Relaxed structures: MgS0.5Te0.5/MgS0.5Se0.5 on InP(001)

Each layer is strained to the substrate's lattice, and an alloy is one quasirandom cell.

Bulk MgS0.5Te0.5, strained in its (001) plane (16 Mg, 8 S and 8 Te atoms), relaxed in r2SCAN+rVV10:
32
Lattice="8.3226 0 0 0 8.3226 0 0 0 12.4323" pbc="T T T"
Mg 8.143 3.978 0.799
Mg 8.321 0.176 0.983
Mg 4.373 4.161 0.996
Mg 4.158 0.037 1.197
S 2.014 0.073 2.445
S 6.307 0.064 2.433
Te 2.03 4.108 2.439
S 6.325 4.092 2.456
Mg 6.419 6.247 3.682
Mg 6.25 2.062 3.893
Mg 1.902 6.434 3.895
Mg 2.074 1.904 4.082
S 4.221 1.994 5.319
S 8.261 2.012 5.337
Te 4.225 6.291 5.336
S 8.251 6.31 5.322
Mg 8.315 4.163 6.566
Mg 8.147 0 6.787
Mg 4.163 3.948 6.773
Mg 4.341 0.177 6.973
Te 2.024 0.059 8.444
S 6.305 0.071 8.431
Te 2.013 4.095 8.431
Te 6.304 4.105 8.442
Mg 6.238 6.433 9.89
Mg 6.43 1.899 10.088
Mg 2.083 6.231 10.116
Mg 1.874 2.081 10.308
Te 4.218 2.035 11.738
S 8.243 2.016 11.769
Te 4.231 6.321 11.779
Te 8.249 6.295 11.767

A superlattice of the two layers (48 Mg, 28 S, 10 Se and 10 Te atoms), relaxed in r2SCAN:
96
Lattice="8.3226 0 0 0 8.3226 0 0 0 35.5786" pbc="T T T"
Mg 8.179 4.129 0.704
Mg 4.321 4.1 0.806
Mg 8.305 0.044 0.86
Mg 4.174 0.058 0.97
S 6.282 0.041 2.287
S 2.039 0.051 2.284
Te 2.049 4.116 2.349
S 6.287 4.115 2.286
Mg 6.388 6.246 3.584
Mg 6.266 2.066 3.744
Mg 1.919 6.446 3.792
Mg 2.069 1.878 3.955
S 4.23 2.004 5.214
S 8.26 2.01 5.236
S 8.248 6.309 5.217
Te 4.222 6.317 5.283
Mg 8.305 4.165 6.503
Mg 4.169 3.955 6.694
Mg 8.138 8.32 6.716
Mg 4.349 0.216 6.923
Te 2.022 0.064 8.4
S 6.31 0.067 8.394
Te 2.018 4.093 8.378
Te 6.299 4.096 8.405
Mg 6.236 6.432 9.876
Mg 6.438 1.885 10.082
Mg 2.093 6.229 10.083
Mg 1.892 2.086 10.287
Te 4.228 2.026 11.757
S 8.256 2.013 11.765
Te 4.23 6.308 11.783
Te 8.258 6.302 11.762
Mg 8.105 3.973 13.239
Mg 0.005 0.187 13.448
Mg 4.37 4.157 13.469
Mg 4.159 0.02 13.662
S 2.015 0.077 14.942
S 6.315 0.063 14.922
Te 2.006 4.104 14.872
S 6.32 4.092 14.946
Mg 6.453 6.254 16.206
Mg 6.255 2.055 16.422
Mg 1.871 6.405 16.367
Mg 2.08 1.942 16.576
Te 4.206 6.274 17.802
S 4.208 2.038 17.869
S 8.284 2.042 17.869
S 8.272 6.284 17.874
Mg 8.263 4.144 19.196
Mg 8.287 0.021 19.297
Mg 4.187 0.143 19.448
Mg 4.226 4.01 19.352
S 2.036 0.04 20.701
Se 2.038 4.122 20.711
S 6.29 4.121 20.707
S 6.283 0.039 20.752
Mg 6.301 6.235 22.034
Mg 6.279 2.087 22.137
Mg 2.019 6.313 22.092
Mg 2.049 2.009 22.195
S 4.183 2.058 23.488
S 8.305 2.059 23.547
Se 4.18 6.262 23.5
S 8.302 6.263 23.494
Mg 8.32 4.172 24.846
Mg 4.164 4.089 24.901
Mg 8.254 8.312 24.915
Mg 4.231 0.071 24.97
Se 2.063 0.02 26.379
S 6.261 0.021 26.384
Se 2.062 4.139 26.382
Se 6.261 4.141 26.389
Mg 6.244 6.312 27.799
Mg 6.312 2.01 27.866
Mg 2.011 2.079 27.932
Mg 2.08 6.241 27.866
Se 4.181 2.061 29.34
S 8.302 2.061 29.344
Se 4.183 6.26 29.344
Se 8.303 6.26 29.349
Mg 0.011 0.069 30.819
Mg 8.25 4.091 30.763
Mg 4.234 4.159 30.83
Mg 4.15 0 30.886
S 2.061 0.02 32.236
S 6.263 0.018 32.181
Se 2.06 4.143 32.227
S 6.263 4.14 32.241
Mg 6.316 6.275 33.542
Mg 6.228 2.041 33.595
Mg 2.007 6.302 33.644
Mg 2.097 2.023 33.698
S 4.202 2.033 35.026
S 8.285 2.039 34.977
Se 4.2 6.286 35.022
S 8.283 6.286 35.03
